Relaxed structures: Pnnm NiSb2(110) on R-3 SbI3(01-12)

2 cells of NiSb2(110) on 1 of SbI3(01-12), with [001] along [2-1-10]; the film is strained by −0.1% and −3.4% in the plane and +1.6% along its normal. The learned potential PET-MAD placed the film on the substrate, for up to three pairs of terminations. DFT then relaxed up to 6 Å on each side of the interface, with the rest of the substrate held and the rest of the film rigid, and the same atoms of each slab alone.

The interface (24 I, 12 Ni and 32 Sb atoms), relaxed in r2SCAN+rVV10:
68
Lattice="7.4315 0 0 0 8.1366 0 0 0 46.08" pbc="T T F"
I 2.566 1.268 6.654
I 1.199 5.223 6.733
Sb 0.169 7.597 7.675
I 6.172 2.467 8.485
I 5.007 6.396 8.519
Sb 3.89 1.032 9.305
I 2.508 3.516 10.289
I 1.173 7.474 10.276
I 6.195 4.684 12.139
I 4.919 0.529 12.17
Sb 3.716 3.129 13.055
I 2.44 5.783 13.91
I 1.276 1.659 13.99
Sb 0 4.312 14.846
I 6.228 6.912 15.73
I 4.952 2.758 15.761
I 1.203 3.923 17.639
I 2.479 8.077 17.608
Sb 0 6.523 18.523
I 6.156 1.04 19.379
I 4.992 5.052 19.459
Sb 3.716 7.706 20.314
I 2.512 2.169 21.199
I 1.237 6.151 21.23
I 4.995 7.273 23.048
I 6.232 3.254 23.072
Sb 3.912 1.858 23.815
I 1.524 8.091 25.114
I 2.654 4.191 25.34
I 5.142 1.249 26.591
Sb 0.559 2.378 26.565
I 6.392 5.122 26.562
Sb 0.845 7.408 28.533
Sb 4.384 7.298 28.801
Ni 0.802 1.699 29.008
Ni 4.448 1.637 29.102
Ni 6.353 5.756 29.05
Ni 2.561 5.764 29.245
Sb 4.416 4.095 29.529
Sb 0.777 4.11 29.579
Sb 6.374 1.439 30.673
Sb 2.602 1.48 30.734
Sb 6.361 6.775 31.344
Sb 2.636 6.848 31.451
Sb 4.501 4.05 32.414
Sb 0.775 4.046 32.481
Ni 6.349 2.416 33.043
Ni 2.641 2.439 33.076
Ni 0.771 6.492 33.101
Ni 4.505 6.489 33.093
Sb 0.779 0.798 33.674
Sb 4.494 0.798 33.674
Sb 2.637 6.212 34.817
Sb 6.353 6.212 34.817
Sb 2.635 3.45 35.432
Sb 6.351 3.45 35.432
Sb 0.776 0.692 36.599
Sb 4.492 0.692 36.599
Ni 0.778 3.144 37.091
Ni 4.493 3.144 37.091
Ni 2.632 7.205 37.077
Ni 6.348 7.205 37.077
Sb 0.774 5.631 37.926
Sb 4.49 5.631 37.926
Sb 2.636 2.865 38.855
Sb 6.352 2.865 38.855
Sb 2.635 8.076 39.435
Sb 6.35 8.076 39.435

The strained slab of Pnnm NiSb2(110) alone (12 Ni and 24 Sb atoms), relaxed in r2SCAN+rVV10:
36
Lattice="7.4315 0 0 0 8.1366 0 0 0 24" pbc="T T F"
Sb 0.78 7.259 6.54
Sb 4.496 7.259 6.54
Ni 2.638 5.679 7.213
Ni 6.354 5.679 7.213
Ni 0.781 1.499 7.265
Ni 4.497 1.499 7.265
Sb 0.78 3.994 7.479
Sb 4.495 3.994 7.479
Sb 2.639 1.37 8.81
Sb 6.354 1.37 8.81
Sb 2.638 6.724 9.421
Sb 6.354 6.724 9.421
Sb 0.78 4.027 10.401
Sb 4.496 4.027 10.401
Ni 2.638 2.416 11.117
Ni 6.354 2.416 11.117
Ni 0.781 6.469 11.134
Ni 4.496 6.469 11.134
Sb 0.781 0.781 11.713
Sb 4.496 0.781 11.713
Sb 2.639 6.195 12.856
Sb 6.355 6.195 12.856
Sb 2.638 3.433 13.471
Sb 6.353 3.433 13.471
Sb 0.778 0.675 14.638
Sb 4.494 0.675 14.638
Ni 0.78 3.128 15.13
Ni 4.495 3.128 15.13
Ni 2.634 7.188 15.116
Ni 6.35 7.188 15.116
Sb 0.776 5.614 15.965
Sb 4.492 5.614 15.965
Sb 2.638 2.849 16.894
Sb 6.354 2.849 16.894
Sb 2.637 8.059 17.474
Sb 6.352 8.059 17.474

The interface (24 I, 12 Ni and 32 Sb atoms), relaxed in r2SCAN+rVV10:
68
Lattice="7.4315 0 0 0 8.1366 0 0 0 48" pbc="T T F"
I 2.566 1.268 7.326
I 1.199 5.223 7.404
Sb 0.169 7.597 8.347
I 6.172 2.467 9.156
I 5.007 6.396 9.191
Sb 3.89 1.032 9.976
I 1.173 7.474 10.948
I 2.508 3.516 10.961
I 4.919 0.529 12.842
I 6.195 4.684 12.811
Sb 3.716 3.129 13.727
I 2.44 5.783 14.582
I 1.276 1.659 14.662
Sb 0 4.312 15.517
I 4.952 2.758 16.433
I 6.228 6.912 16.402
I 1.203 3.923 18.311
I 2.479 8.077 18.28
Sb 0 6.523 19.195
I 6.156 1.04 20.05
I 4.992 5.052 20.13
Sb 3.716 7.706 20.986
I 2.512 2.169 21.87
I 1.237 6.151 21.901
I 4.958 7.283 23.762
I 6.235 3.297 23.973
Sb 3.909 1.856 24.545
I 1.328 0.081 25.771
I 2.468 4.277 25.775
I 4.704 1.272 27.337
Sb 0.594 2.396 27.283
I 6.999 5.239 28.375
Sb 7.318 0.106 29.332
Sb 3.575 6.828 29.517
Sb 1.835 2.532 30.015
Sb 5.314 2.553 30.405
Ni 7.28 4.178 30.802
Ni 1.79 0.096 30.95
Ni 5.401 0.087 31.003
Ni 3.563 4.314 30.954
Sb 1.628 5.81 31.538
Sb 5.483 5.809 31.586
Sb 7.323 0.37 32.637
Sb 3.566 0.439 32.683
Sb 3.574 3.216 33.223
Sb 7.269 3.169 33.157
Sb 1.715 5.922 34.425
Sb 5.422 5.917 34.453
Ni 1.71 3.475 34.975
Ni 5.426 3.475 34.975
Ni 3.567 7.541 34.972
Ni 7.283 7.541 34.972
Sb 1.71 1.024 35.662
Sb 5.426 1.024 35.662
Sb 3.569 3.74 36.686
Sb 7.285 3.74 36.686
Sb 3.567 6.502 37.275
Sb 7.282 6.502 37.275
Sb 1.707 1.052 38.583
Sb 5.423 1.052 38.583
Ni 3.564 2.707 38.902
Ni 7.279 2.707 38.902
Ni 1.708 6.711 38.933
Ni 5.424 6.711 38.933
Sb 1.708 4.28 39.835
Sb 5.424 4.28 39.835
Sb 3.565 6.555 40.686
Sb 7.281 6.555 40.686

The strained slab of Pnnm NiSb2(110) alone (12 Ni and 24 Sb atoms), relaxed in r2SCAN+rVV10:
36
Lattice="7.4315 0 0 0 8.1366 0 0 0 25.6" pbc="T T F"
Sb 7.278 0.258 7.095
Sb 3.562 6.973 7.386
Sb 1.643 2.616 8.016
Sb 5.48 2.615 8.017
Ni 3.562 4.383 8.736
Ni 1.731 0.188 8.847
Ni 5.394 0.187 8.847
Ni 7.278 4.16 8.878
Sb 1.588 5.88 9.311
Sb 5.537 5.88 9.311
Sb 7.278 0.382 10.517
Sb 3.562 0.519 10.538
Sb 3.562 3.299 11.032
Sb 7.278 3.158 11.109
Sb 1.715 5.929 12.231
Sb 5.408 5.929 12.231
Ni 1.705 3.48 12.828
Ni 5.42 3.48 12.828
Ni 3.562 7.546 12.825
Ni 7.277 7.546 12.825
Sb 1.705 1.029 13.514
Sb 5.42 1.029 13.514
Sb 3.564 3.745 14.539
Sb 7.28 3.745 14.539
Sb 3.561 6.507 15.128
Sb 7.277 6.507 15.128
Sb 1.702 1.057 16.436
Sb 5.418 1.057 16.436
Ni 3.558 2.712 16.754
Ni 7.274 2.712 16.754
Ni 1.703 6.716 16.785
Ni 5.418 6.716 16.785
Sb 1.702 4.285 17.687
Sb 5.418 4.285 17.687
Sb 3.559 6.561 18.539
Sb 7.275 6.561 18.539

The interface (24 I, 12 Ni and 32 Sb atoms), relaxed in r2SCAN+rVV10:
68
Lattice="7.4315 0 0 0 8.1366 0 0 0 46.08" pbc="T T F"
I 2.566 1.268 6.571
I 1.199 5.223 6.649
Sb 0.169 7.597 7.592
I 6.172 2.467 8.401
I 5.007 6.396 8.436
Sb 3.89 1.032 9.221
I 2.508 3.516 10.205
I 1.173 7.474 10.192
I 4.919 0.529 12.087
I 6.195 4.684 12.056
Sb 3.716 3.129 12.971
I 2.44 5.783 13.827
I 1.276 1.659 13.907
Sb 0 4.312 14.762
I 6.228 6.912 15.647
I 4.952 2.758 15.678
I 2.479 8.077 17.524
I 1.203 3.923 17.555
Sb 0 6.523 18.44
I 6.156 1.04 19.295
I 4.992 5.052 19.375
Sb 3.716 7.706 20.231
I 2.512 2.169 21.115
I 1.237 6.151 21.146
I 6.297 3.219 22.852
I 4.954 7.325 22.958
Sb 3.795 1.774 23.85
I 2.551 4.491 24.791
I 1.476 0.342 25.047
Sb 0.068 3.131 25.687
I 6.156 5.638 26.143
I 5.188 1.266 26.538
Sb 0.881 3.809 28.604
Sb 3.802 3.843 28.621
Sb 0.476 6.734 29.135
Sb 4.083 6.731 29.165
Sb 2.309 1.179 30.135
Sb 6.019 1.199 30.229
Ni 0.454 2.796 30.91
Ni 4.158 2.796 30.926
Ni 6.011 6.855 30.893
Ni 2.277 6.886 30.985
Sb 2.313 4.433 31.428
Sb 6.023 4.407 31.427
Sb 0.416 7.121 32.627
Sb 4.164 7.097 32.628
Sb 4.166 1.748 33.182
Sb 0.433 1.768 33.175
Sb 2.3 4.47 34.342
Sb 6.016 4.47 34.342
Ni 2.3 2.017 34.925
Ni 6.015 2.017 34.925
Ni 0.441 6.112 34.946
Ni 4.156 6.112 34.946
Sb 2.299 7.722 35.672
Sb 6.014 7.722 35.672
Sb 0.444 2.303 36.637
Sb 4.16 2.303 36.637
Sb 0.441 5.072 37.254
Sb 4.156 5.072 37.254
Sb 2.297 7.76 38.588
Sb 6.013 7.76 38.588
Ni 2.298 5.263 38.801
Ni 6.014 5.263 38.801
Ni 0.437 1.32 38.883
Ni 4.153 1.32 38.883
Sb 2.296 2.895 39.537
Sb 6.011 2.895 39.537

The strained slab of Pnnm NiSb2(110) alone (12 Ni and 24 Sb atoms), relaxed in r2SCAN+rVV10:
36
Lattice="7.4315 0 0 0 8.1366 0 0 0 24" pbc="T T F"
Sb 0.816 3.752 6.519
Sb 3.798 3.752 6.519
Sb 0.463 6.701 7.115
Sb 4.15 6.701 7.116
Sb 6.023 1.2 8.024
Sb 2.307 1.219 8.156
Ni 0.45 2.81 8.877
Ni 4.164 2.81 8.877
Ni 6.023 6.85 8.883
Ni 2.307 6.904 8.905
Sb 2.307 4.446 9.306
Sb 6.023 4.398 9.368
Sb 0.438 7.128 10.576
Sb 4.176 7.128 10.576
Sb 0.442 1.774 11.127
Sb 4.172 1.774 11.127
Sb 2.308 4.485 12.283
Sb 6.023 4.485 12.283
Ni 2.307 2.032 12.867
Ni 6.023 2.032 12.867
Ni 0.448 6.127 12.887
Ni 4.164 6.127 12.887
Sb 2.307 7.737 13.614
Sb 6.022 7.737 13.614
Sb 0.452 2.318 14.579
Sb 4.167 2.318 14.579
Sb 0.448 5.087 15.196
Sb 4.164 5.087 15.196
Sb 2.305 7.776 16.53
Sb 6.021 7.776 16.53
Ni 2.306 5.278 16.743
Ni 6.021 5.278 16.743
Ni 0.445 1.335 16.825
Ni 4.161 1.335 16.825
Sb 2.303 2.91 17.479
Sb 6.019 2.91 17.479
